Relaxed structures from a DFT study of these cases:
- an O vacancy with added NH near the interface of amorphous HfO2 on amorphous In3GaZn2O8
- an O vacancy near the interface of amorphous HfO2 on amorphous In3GaZn2O8

They can include metastable forms and reference structures, such as a clean host or a free molecule. Learned potentials proposed many of the starting structures, and made any amorphous part.

A periodic cell (Ga10HHf40In30NO159Zn20, charge +2), relaxed in r2SCAN:
261
Lattice="11 0 0 0 11 0 0 0 26.6804" pbc="T T T"
O 4.34 5.744 0.334
In 1.721 9.254 0.269
O 5.073 0.013 0.524
Ga 0.838 4.088 0.747
O 3.469 8.26 0.731
O 10.502 5.393 0.906
In 9.631 1.835 0.958
Zn 5.044 1.885 1.08
O 0.395 7.789 1.136
O 7.001 5.311 1.429
Zn 6.908 7.399 1.436
O 7.419 9.635 1.485
O 8.85 7.338 1.593
In 9.624 9.383 1.793
O 0.58 2.617 1.916
O 0.7 10.215 1.911
In 1.875 0.956 1.995
O 1.938 5.056 1.986
In 4.848 9.505 1.96
In 3.655 6.507 2.118
Zn 7.203 0.43 2.2
In 8.882 5.254 2.338
O 3.565 2.161 2.418
Zn 5.92 4.12 2.444
Ga 0.73 6.457 2.413
O 9.215 0.397 2.471
O 6.416 2.274 2.506
O 9.135 3.19 2.764
O 5.387 7.612 2.764
O 3.13 10.413 2.941
Zn 3.024 3.801 3.285
O 2.112 7.336 3.309
O 4.601 5.017 3.472
O 5.797 10.718 3.516
O 10.502 5.908 3.665
In 1.538 9.249 3.707
Zn 4.255 0.864 3.82
O 10.263 9.082 3.89
Zn 7.737 2.412 3.955
In 10.998 3.381 3.971
O 0.692 1.265 4.244
O 7.887 5.615 4.244
In 9.942 0.122 4.499
In 5.776 6.572 4.654
In 9.24 7.372 4.665
O 1.857 3.934 4.786
O 8.008 0.689 4.947
O 7.282 8.081 4.905
In 6.643 9.945 5.296
O 3.505 1.344 5.479
O 9.804 3.646 5.636
O 7.062 3.09 5.68
O 3.852 6.914 5.669
Ga 8.115 4.635 5.844
O 1.867 9.321 5.763
In 1.546 1.138 6.202
In 2.621 5.27 6.181
O 4.757 9.715 6.326
O 6.305 5.48 6.363
O 10.666 0.023 6.5
O 9.926 7.907 6.55
Ga 3.37 8.471 6.515
Zn 5.513 3.595 6.835
Ga 4.265 0.415 6.888
In 7.643 1.421 6.957
Zn 0.33 9.158 6.963
O 7.449 10.353 7.199
O 5.569 1.595 7.394
O 3.84 4.228 7.468
O 8.823 5.29 7.451
O 1.046 5.513 7.473
In 10.6 3.961 7.652
O 2.749 0.305 7.908
O 0.866 2.238 7.9
Ga 9.173 7.026 7.933
O 9.099 2.316 8.071
Zn 6.384 6.05 8.169
O 2.865 8.083 8.255
In 10.329 0.567 8.53
O 7.559 7.523 8.74
O 6.341 4.077 8.789
O 0.509 9.749 8.854
Zn 1.499 6.708 8.965
In 7.03 9.618 9.063
Zn 2.165 1.913 9.305
O 10.442 7.002 9.284
Zn 5.443 1.317 9.39
In 4.323 4.468 9.521
In 2.654 9.781 9.508
O 5.005 10.389 9.581
O 7.299 1.244 9.698
In 8.04 3.364 9.729
O 9.052 10.01 9.704
O 10.074 4.223 9.785
O 5.281 6.427 9.822
O 4.005 2.443 9.853
O 2.668 5.626 10.239
Ga 10.514 8.773 10.223
O 10.448 1.175 10.492
O 1.39 8.014 10.688
O 2.336 0.437 10.754
Ga 9.812 5.872 10.777
In 7.017 7.021 11.003
In 3.762 7.198 11.104
In 8.536 0.532 11.207
O 1.694 2.953 11.17
O 8.017 5.207 11.168
O 6.672 9.067 11.152
O 9.163 7.62 11.314
Ga 5.19 10.122 11.533
In 10.653 3.005 11.565
O 3.588 9.166 11.602
Zn 0.74 0.33 11.774
O 8.566 2.652 11.752
In 3.575 1.905 11.867
O 10.796 9.647 12.04
O 4.078 4.046 12.132
In 2.053 4.776 12.119
O 5.475 0.882 12.23
O 10.887 5.208 12.173
O 5.401 6.766 12.544
In 1.337 8.307 12.77
Zn 7.999 4.076 12.895
O 8.078 10.679 13.014
O 10.914 1.452 13.139
In 9.13 8.759 13.074
O 2.611 6.582 13.169
Ga 5.003 5.117 13.287
O 2.846 1.149 13.698
O 5.264 9.853 13.705
N 6.386 3.962 13.795
O 10.705 7.467 13.856
O 1.237 3.916 13.967
Zn 5.868 8.023 13.999
O 7.725 7.704 14.08
Hf 6.433 0.386 14.169
Zn 3.402 10.339 14.337
O 9.159 4.528 14.383
Hf 10.949 5.55 14.364
H 4.151 1.856 14.484
O 2.241 8.779 14.629
Zn 9.822 0.689 14.673
Hf 1.195 2.026 14.706
O 4.997 1.891 15.023
O 4.299 5.32 15.031
Hf 3.111 7.015 15.35
O 8.12 0.415 15.379
O 0.524 10.952 15.374
O 10.424 2.43 15.639
Zn 8.31 6.757 15.585
O 4.88 8.006 15.676
O 1.459 5.923 15.807
Hf 5.773 3.967 15.856
O 9.966 5.916 16.226
O 5.907 10.867 16.208
O 2.443 2.32 16.282
O 3.127 10.665 16.289
O 7.393 2.769 16.356
Hf 9.208 3.828 16.432
O 6.92 5.487 16.36
Hf 1.347 9.733 16.706
Hf 4.297 1.112 17.004
O 7.626 7.957 17.054
Hf 5.8 8.97 17.201
Hf 7.766 0.894 17.314
O 4.629 3.321 17.349
O 2.468 7.845 17.261
O 10.774 8.282 17.364
O 0.113 4.111 17.581
Hf 0.63 6.411 17.643
O 9.476 10.698 17.664
Hf 1.985 3.312 17.934
O 9.218 2.111 18.209
O 8.589 4.67 18.189
O 5.952 1.28 18.39
Hf 7.069 6.066 18.354
O 5.3 7.457 18.437
Hf 9.035 8.824 18.351
O 4.473 9.998 18.492
O 7.218 10.036 18.53
O 1.279 10.687 18.481
O 3.339 1.88 18.732
O 2.165 5.191 18.704
O 0.868 2.151 19.143
Hf 10.466 0.584 19.242
O 5.922 4.846 19.268
Hf 10.02 3.7 19.434
Hf 3.595 8.192 19.406
Hf 5.234 3.019 19.482
O 10.661 5.891 19.488
O 8.329 7.21 19.504
O 1.486 7.744 19.745
O 10.002 9.503 20.003
Hf 5.904 10.734 20.064
Hf 2.479 0.693 20.155
O 6.817 2.498 20.54
Hf 1.514 5.799 20.636
O 3.619 6.599 20.643
O 9.792 1.967 20.697
O 8.674 4.532 20.706
O 4.511 1.056 20.767
O 2.701 9.73 20.754
O 5.054 9.062 20.892
O 0.607 0.204 21.023
O 0.451 4.018 21.039
O 4.259 3.715 21.143
Hf 9.287 6.359 21.151
Hf 0.686 9.085 21.21
O 7.333 10.68 21.405
O 2.274 1.951 21.754
O 0.095 6.996 21.877
Hf 7.508 3.515 22.038
Hf 0.277 2.167 22.104
O 8.033 7.623 22.106
Hf 4.383 5.515 22.223
O 6.397 5.22 22.383
O 2.249 5.652 22.527
Hf 3.895 9.147 22.615
Hf 4.146 2.171 22.673
Hf 8.204 9.538 22.683
O 1.956 8.576 22.834
O 10.217 9.408 22.808
O 4.183 0.045 23.13
O 8.84 5.344 23.076
O 6.194 2.38 23.275
O 8.922 2.605 23.292
O 4.797 7.382 23.272
O 4.031 4.072 23.629
O 0.59 0.687 23.734
O 0.445 3.27 23.825
Hf 7.252 6.592 23.809
Hf 1.351 6.873 23.835
O 7.261 8.652 24.273
O 8.611 10.92 24.276
O 3.221 1.854 24.577
Hf 9.731 4.21 24.561
Hf 7.522 1.707 24.696
Hf 10.509 10.254 24.706
O 6.132 0.192 24.928
O 10.928 5.915 24.903
O 3.744 9.204 24.866
O 5.755 5.8 25.004
O 2.804 6.306 25.052
O 0.583 8.504 25.249
Hf 4.125 0.127 25.274
Hf 1.177 1.9 25.277
O 8.049 3.508 25.505
O 8.407 6.264 25.489
Hf 3.861 4.314 25.603
Hf 4.483 7.383 25.603
Hf 7.279 9.885 26.073
O 10.844 0.568 26.216
O 10.602 3.123 26.204
O 9.286 9.147 26.224
O 2.171 3.513 26.292
Zn 6.763 4.693 26.306
O 5.302 3.152 26.355
Hf 10.031 7.113 26.356
O 2.385 0.313 26.516
O 6.04 8.293 26.57
O 7.914 0.956 26.674

A periodic cell (Ga10HHf40In30NO159Zn20, charge +2), relaxed in r2SCAN:
261
Lattice="11 0 0 0 11 0 0 0 26.6804" pbc="T T T"
O 7.913 0.936 0.008
O 4.356 5.723 0.331
In 1.722 9.244 0.274
O 5.063 0.004 0.529
Ga 0.848 4.073 0.747
O 3.472 8.249 0.73
O 10.514 5.386 0.916
In 9.64 1.824 0.953
Zn 5.033 1.881 1.064
O 0.395 7.782 1.14
O 6.998 5.31 1.434
Zn 6.916 7.404 1.444
O 7.429 9.614 1.484
O 8.857 7.333 1.614
In 9.644 9.378 1.798
O 0.581 2.608 1.924
O 0.719 10.198 1.934
In 1.876 0.944 2.009
O 1.941 5.038 1.998
In 4.836 9.497 1.963
In 3.658 6.492 2.104
Zn 7.207 0.423 2.161
In 8.883 5.247 2.334
O 3.561 2.16 2.412
Zn 5.915 4.115 2.443
Ga 0.734 6.447 2.415
O 9.224 0.389 2.474
O 6.405 2.264 2.495
O 9.133 3.184 2.766
O 5.382 7.605 2.77
O 3.134 10.406 2.976
Zn 3.015 3.79 3.305
O 2.124 7.32 3.31
O 4.593 5.009 3.477
O 5.807 10.714 3.505
O 10.513 5.889 3.674
Zn 4.276 0.876 3.807
In 1.562 9.227 3.756
Zn 7.734 2.384 3.934
O 10.28 9.079 3.906
In 10.98 3.396 3.975
O 7.894 5.617 4.235
O 0.689 1.283 4.264
In 9.96 0.118 4.519
In 5.76 6.563 4.655
In 9.24 7.368 4.662
O 1.852 3.889 4.826
O 8.017 0.671 4.935
O 7.272 8.064 4.927
In 6.635 9.934 5.287
O 3.517 1.383 5.456
O 7.054 3.069 5.653
O 9.795 3.647 5.658
Ga 8.1 4.623 5.825
O 3.861 6.889 5.752
O 1.863 9.205 5.825
In 1.544 1.281 6.221
In 2.61 5.243 6.212
O 6.29 5.431 6.33
O 4.745 9.713 6.341
O 10.683 0.086 6.543
O 9.905 7.958 6.541
Ga 3.387 8.445 6.602
Zn 5.492 3.561 6.816
Ga 4.258 0.432 6.857
In 7.647 1.42 6.929
Zn 0.299 9.219 6.981
O 7.449 10.359 7.179
O 5.575 1.579 7.41
O 8.785 5.334 7.434
O 3.823 4.175 7.481
O 1.015 5.515 7.476
In 10.536 3.993 7.692
O 2.725 0.363 7.846
Ga 9.134 7.08 7.91
O 0.831 2.3 7.956
O 9.057 2.322 8.094
Zn 6.425 6.025 8.11
O 2.943 8.094 8.411
In 10.333 0.615 8.605
O 7.524 7.575 8.713
O 6.35 4.055 8.803
O 0.525 9.771 8.892
Zn 1.417 6.695 8.971
In 7.012 9.703 9.054
O 10.401 7.013 9.254
Zn 5.399 1.324 9.412
Zn 2.071 2.07 9.417
In 4.34 4.438 9.527
In 2.65 9.949 9.462
O 4.936 10.4 9.589
O 5.29 6.415 9.693
O 9.067 10.03 9.696
O 7.265 1.183 9.75
In 8.005 3.31 9.766
O 3.966 2.442 9.91
O 9.978 4.21 9.852
O 2.67 5.607 10.195
Ga 10.529 8.789 10.26
O 10.314 1.297 10.58
O 2.242 0.523 10.736
In 3.712 7.345 10.685
O 1.305 7.885 10.75
Ga 9.807 5.922 10.758
In 6.96 7.091 10.907
O 6.632 9.117 11.116
O 1.593 2.991 11.219
O 8.004 5.325 11.195
In 8.498 0.446 11.264
O 9.162 7.684 11.288
O 3.491 9.176 11.555
Ga 5.125 10.122 11.576
Zn 0.699 0.413 11.846
In 10.545 3.099 11.771
O 8.36 2.638 11.864
In 3.539 1.918 11.957
O 4.042 4.045 12.121
In 2.045 4.825 12.091
O 10.811 9.684 12.05
O 5.422 0.882 12.248
O 10.86 5.269 12.175
O 5.213 6.8 12.406
H 7.709 3.009 12.504
In 1.345 8.339 12.802
In 9.109 8.72 13.094
O 8.06 10.581 13.071
O 10.765 1.494 13.193
Ga 5.034 5.12 13.208
Zn 8.016 5.222 13.165
O 2.2 6.454 13.461
O 2.601 0.957 13.572
O 5.231 9.8 13.638
N 6.548 4.088 13.668
O 1.196 3.861 13.936
O 7.695 7.3 13.856
O 10.656 7.56 13.944
Zn 5.836 7.951 13.916
Hf 6.346 0.4 14.229
Zn 3.403 10.334 14.348
O 9.342 4.587 14.385
Hf 0.143 5.643 14.417
Zn 9.773 0.693 14.745
Hf 1.197 1.991 14.711
O 2.267 8.755 14.681
O 4.359 5.32 14.961
O 5.211 1.944 15.062
O 8.052 0.444 15.405
Hf 3.134 6.961 15.388
O 0.483 10.936 15.386
Zn 8.375 6.792 15.61
O 4.92 7.964 15.636
O 10.428 2.408 15.699
Hf 5.84 3.894 15.73
O 1.559 5.814 15.978
O 5.802 10.758 16.143
O 2.47 2.406 16.225
O 7.021 5.442 16.316
O 10.058 5.989 16.265
O 3.102 10.746 16.285
O 7.503 2.82 16.387
Hf 9.271 3.899 16.412
Hf 1.371 9.738 16.688
Hf 4.331 1.234 16.833
O 7.657 7.999 16.971
Hf 5.793 8.949 17.181
Hf 7.792 0.949 17.339
O 4.7 3.414 17.312
O 2.515 7.85 17.299
O 10.806 8.313 17.386
O 0.112 4.104 17.613
Hf 0.659 6.451 17.725
O 9.482 10.708 17.663
Hf 1.989 3.336 17.916
O 8.628 4.668 18.205
O 5.938 1.274 18.3
O 9.229 2.087 18.283
Hf 7.064 6.038 18.311
Hf 9.038 8.834 18.335
O 5.317 7.38 18.397
O 4.487 9.893 18.517
O 7.214 10.027 18.5
O 1.294 10.679 18.475
O 3.366 1.913 18.665
O 2.185 5.17 18.759
O 0.892 2.135 19.131
Hf 10.483 0.568 19.25
O 6.003 4.813 19.315
Hf 5.243 2.996 19.438
Hf 3.603 8.142 19.373
Hf 10.044 3.677 19.454
O 10.666 5.869 19.515
O 8.33 7.194 19.456
O 1.478 7.702 19.726
O 10.01 9.488 19.997
Hf 5.901 10.689 20.034
Hf 2.507 0.673 20.078
O 6.83 2.437 20.497
O 4.521 1.033 20.713
O 9.827 1.94 20.73
O 8.702 4.507 20.732
Hf 1.523 5.769 20.673
O 3.624 6.579 20.665
O 2.718 9.696 20.722
O 5.087 9.029 20.904
O 0.647 0.178 21.01
O 0.484 3.989 21.048
O 4.302 3.69 21.133
Hf 9.281 6.354 21.139
Hf 0.705 9.07 21.197
O 7.34 10.657 21.375
O 2.308 1.923 21.708
O 0.095 6.978 21.885
Hf 7.492 3.471 22
Hf 0.33 2.134 22.095
O 8.024 7.62 22.085
Hf 4.404 5.487 22.222
O 6.418 5.194 22.383
Hf 4.154 2.14 22.649
O 2.264 5.631 22.554
Hf 3.909 9.124 22.59
Hf 8.208 9.533 22.669
O 1.964 8.556 22.819
O 10.221 9.405 22.798
O 4.201 0.022 23.112
O 8.864 5.367 23.088
O 6.193 2.348 23.26
O 8.887 2.608 23.298
O 4.809 7.36 23.277
O 4.038 4.041 23.62
O 0.611 0.662 23.735
O 0.441 3.24 23.822
Hf 7.264 6.58 23.8
Hf 1.355 6.864 23.841
O 7.277 8.64 24.268
O 8.611 10.916 24.277
Hf 9.73 4.192 24.548
O 3.219 1.825 24.558
Hf 7.512 1.706 24.701
Hf 10.511 10.241 24.698
O 6.134 0.175 24.935
O 10.935 5.899 24.911
O 3.748 9.186 24.858
O 5.762 5.781 24.995
O 2.809 6.295 25.064
O 0.589 8.492 25.248
Hf 4.127 0.106 25.263
Hf 1.185 1.882 25.28
O 8.066 3.491 25.532
O 8.402 6.258 25.505
Hf 3.873 4.298 25.593
Hf 4.492 7.369 25.59
Hf 7.29 9.864 26.063
O 10.846 0.554 26.215
O 10.616 3.115 26.206
O 9.295 9.134 26.226
O 5.319 3.128 26.329
O 2.187 3.495 26.294
Zn 6.778 4.696 26.305
Hf 10.036 7.098 26.355
O 2.389 0.299 26.519
O 6.047 8.279 26.568

A periodic cell (Ga10HHf40In30NO159Zn20, charge +3, net moment 1 μB), relaxed in r2SCAN:
261
Lattice="11 0 0 0 11 0 0 0 26.6804" pbc="T T T"
O 7.882 0.921 0.052
O 4.346 5.741 0.337
In 1.708 9.251 0.257
O 5.068 0.024 0.536
Ga 0.834 4.096 0.746
O 3.45 8.255 0.727
O 10.487 5.402 0.916
In 9.632 1.836 0.96
Zn 5.003 1.903 1.067
O 0.361 7.803 1.149
O 7.001 5.336 1.435
Zn 6.903 7.405 1.453
O 7.42 9.607 1.494
O 8.828 7.35 1.628
In 9.655 9.38 1.785
O 0.575 2.623 1.925
In 4.804 9.504 1.948
O 0.701 10.223 1.91
In 1.873 0.96 1.989
O 1.924 5.068 1.984
Zn 7.166 0.455 2.087
In 3.639 6.51 2.109
O 3.555 2.169 2.416
Zn 5.903 4.13 2.414
In 8.875 5.243 2.354
Ga 0.713 6.463 2.421
O 9.171 0.381 2.463
O 6.4 2.283 2.501
O 9.12 3.179 2.781
O 5.375 7.622 2.759
O 3.124 10.424 2.952
Zn 3.018 3.809 3.277
O 2.099 7.345 3.307
O 4.599 5.022 3.468
O 5.814 10.735 3.457
O 10.478 5.92 3.671
In 1.526 9.259 3.71
Zn 4.259 0.869 3.815
O 10.25 9.09 3.888
Zn 7.705 2.385 3.959
In 0.008 3.356 3.97
O 0.678 1.247 4.242
O 7.863 5.604 4.271
In 9.916 0.122 4.504
In 5.759 6.568 4.645
In 9.224 7.384 4.665
O 1.857 3.959 4.775
O 7.258 8.069 4.923
O 7.988 0.699 4.97
In 6.63 9.953 5.265
O 3.498 1.366 5.465
O 9.83 3.633 5.64
O 7.074 3.092 5.716
O 3.849 6.937 5.651
Ga 8.173 4.604 5.832
O 1.854 9.354 5.759
In 1.541 1.086 6.202
In 2.631 5.291 6.158
O 4.738 9.747 6.266
O 6.244 5.447 6.388
O 10.637 0.014 6.501
O 9.934 7.897 6.541
Ga 3.363 8.498 6.503
Zn 5.545 3.605 6.847
Ga 4.262 0.437 6.875
In 7.642 1.395 7.01
Zn 0.323 9.155 6.973
O 7.393 10.339 7.188
O 5.554 1.639 7.381
O 8.818 5.295 7.431
O 3.89 4.268 7.463
O 1.088 5.482 7.488
In 10.616 3.949 7.67
O 2.755 0.293 7.896
O 0.874 2.223 7.887
Ga 9.174 7.03 7.93
O 9.111 2.327 8.069
Zn 6.391 6.046 8.201
O 2.859 8.09 8.231
In 10.339 0.568 8.538
O 7.558 7.52 8.724
O 6.343 4.077 8.791
O 0.515 9.754 8.85
Zn 1.512 6.719 8.972
In 7.026 9.609 9.068
Zn 2.149 1.909 9.315
O 10.451 7 9.268
Zn 5.432 1.3 9.403
In 2.66 9.773 9.514
O 7.302 1.224 9.64
In 4.343 4.464 9.588
O 4.998 10.376 9.572
In 8.047 3.363 9.735
O 9.052 10.008 9.687
O 3.997 2.438 9.832
O 10.083 4.226 9.777
O 5.294 6.423 9.845
O 2.673 5.639 10.23
Ga 10.521 8.778 10.225
O 10.445 1.175 10.496
O 2.333 0.435 10.749
O 1.381 8.024 10.684
Ga 9.825 5.881 10.77
In 7.025 7.023 11.038
In 3.771 7.188 11.139
O 6.669 9.067 11.149
In 8.523 0.534 11.192
O 1.683 2.951 11.162
O 8.035 5.217 11.15
O 9.175 7.631 11.305
Ga 5.187 10.12 11.541
In 10.643 3.005 11.574
O 3.585 9.164 11.6
O 8.548 2.644 11.733
Zn 0.741 0.337 11.78
In 3.57 1.908 11.86
O 10.799 9.657 12.042
O 4.08 4.063 12.08
In 2.047 4.775 12.108
O 5.474 0.886 12.211
O 10.889 5.211 12.169
O 5.408 6.757 12.56
In 1.34 8.317 12.773
Zn 8.043 4.108 12.887
O 8.073 10.68 13.003
O 10.909 1.461 13.143
In 9.138 8.767 13.076
O 2.609 6.585 13.164
Ga 5.007 5.088 13.275
O 2.847 1.149 13.692
O 5.27 9.853 13.698
N 6.411 3.968 13.806
O 10.71 7.479 13.858
O 1.247 3.918 13.965
Zn 5.878 8.021 14.01
O 7.733 7.685 14.059
Hf 6.439 0.386 14.169
Zn 3.409 10.341 14.341
O 9.201 4.544 14.395
Hf 10.967 5.562 14.37
H 4.159 1.859 14.483
O 2.25 8.777 14.634
Zn 9.827 0.688 14.675
Hf 1.204 2.03 14.706
O 5.005 1.894 15.018
O 4.309 5.317 15.02
Hf 3.125 7.013 15.349
O 8.125 0.404 15.376
O 0.535 10.955 15.37
O 10.425 2.419 15.648
Zn 8.323 6.759 15.58
O 4.889 8.008 15.681
O 1.475 5.926 15.819
Hf 5.784 3.968 15.86
O 9.982 5.933 16.245
O 5.912 10.867 16.207
O 2.448 2.325 16.281
O 3.135 10.671 16.291
O 7.408 2.768 16.361
Hf 9.22 3.84 16.422
O 6.932 5.489 16.36
Hf 1.355 9.736 16.704
Hf 4.306 1.12 16.998
O 7.635 7.961 17.049
Hf 5.809 8.972 17.203
Hf 7.774 0.896 17.312
O 2.487 7.849 17.275
O 4.641 3.318 17.352
O 10.789 8.291 17.368
O 0.117 4.105 17.582
Hf 0.635 6.417 17.645
O 9.486 10.698 17.663
Hf 1.988 3.309 17.936
O 9.221 2.101 18.228
O 8.595 4.664 18.193
Hf 9.043 8.825 18.345
O 5.957 1.278 18.389
Hf 7.074 6.064 18.351
O 5.309 7.453 18.438
O 4.479 9.992 18.499
O 7.227 10.036 18.532
O 1.285 10.687 18.486
O 3.341 1.876 18.732
O 2.168 5.186 18.711
Hf 10.467 0.581 19.247
O 0.868 2.15 19.152
O 5.936 4.84 19.276
Hf 10.024 3.694 19.432
Hf 3.593 8.187 19.387
Hf 5.235 3.015 19.474
O 10.665 5.886 19.494
O 8.336 7.209 19.501
O 1.481 7.739 19.746
O 10.004 9.501 20.007
Hf 2.485 0.681 20.146
Hf 5.911 10.734 20.062
O 6.812 2.483 20.546
Hf 1.516 5.795 20.633
O 3.618 6.603 20.644
O 9.794 1.965 20.713
O 8.681 4.528 20.715
O 4.513 1.051 20.77
O 2.706 9.718 20.753
O 5.067 9.065 20.9
O 0.615 0.2 21.028
O 0.456 4.015 21.045
O 4.26 3.71 21.14
Hf 9.291 6.358 21.141
Hf 0.689 9.082 21.206
O 7.342 10.687 21.408
O 2.282 1.946 21.752
O 0.094 6.995 21.887
Hf 7.508 3.506 22.03
Hf 0.292 2.166 22.093
O 8.034 7.622 22.107
Hf 4.382 5.509 22.208
O 6.398 5.212 22.381
O 2.253 5.647 22.529
Hf 3.9 9.143 22.602
Hf 4.143 2.167 22.665
Hf 8.201 9.537 22.677
O 1.956 8.574 22.838
O 10.21 9.416 22.813
O 4.177 0.042 23.135
O 8.836 5.339 23.09
O 6.193 2.381 23.292
O 8.895 2.602 23.32
O 4.798 7.375 23.278
O 4.031 4.071 23.626
O 0.593 0.681 23.743
O 0.433 3.262 23.83
Hf 7.247 6.582 23.793
Hf 1.348 6.869 23.822
O 7.247 8.646 24.272
O 8.592 10.914 24.304
O 3.219 1.857 24.582
Hf 9.725 4.199 24.564
Hf 7.5 1.719 24.705
Hf 10.505 10.256 24.702
O 6.125 0.187 24.934
O 10.926 5.91 24.906
O 3.746 9.2 24.873
O 5.756 5.798 25.006
O 2.804 6.306 25.057
Hf 4.117 0.125 25.268
Hf 1.175 1.902 25.279
O 0.571 8.499 25.251
O 8.393 6.262 25.5
O 8.066 3.483 25.563
Hf 3.862 4.311 25.596
Hf 4.478 7.376 25.589
Hf 7.279 9.865 26.032
O 10.829 0.575 26.223
O 10.61 3.128 26.216
O 9.279 9.139 26.233
O 2.175 3.512 26.303
Zn 6.778 4.712 26.302
Hf 10.027 7.103 26.343
O 5.316 3.158 26.351
O 2.379 0.309 26.519
O 6.038 8.301 26.592
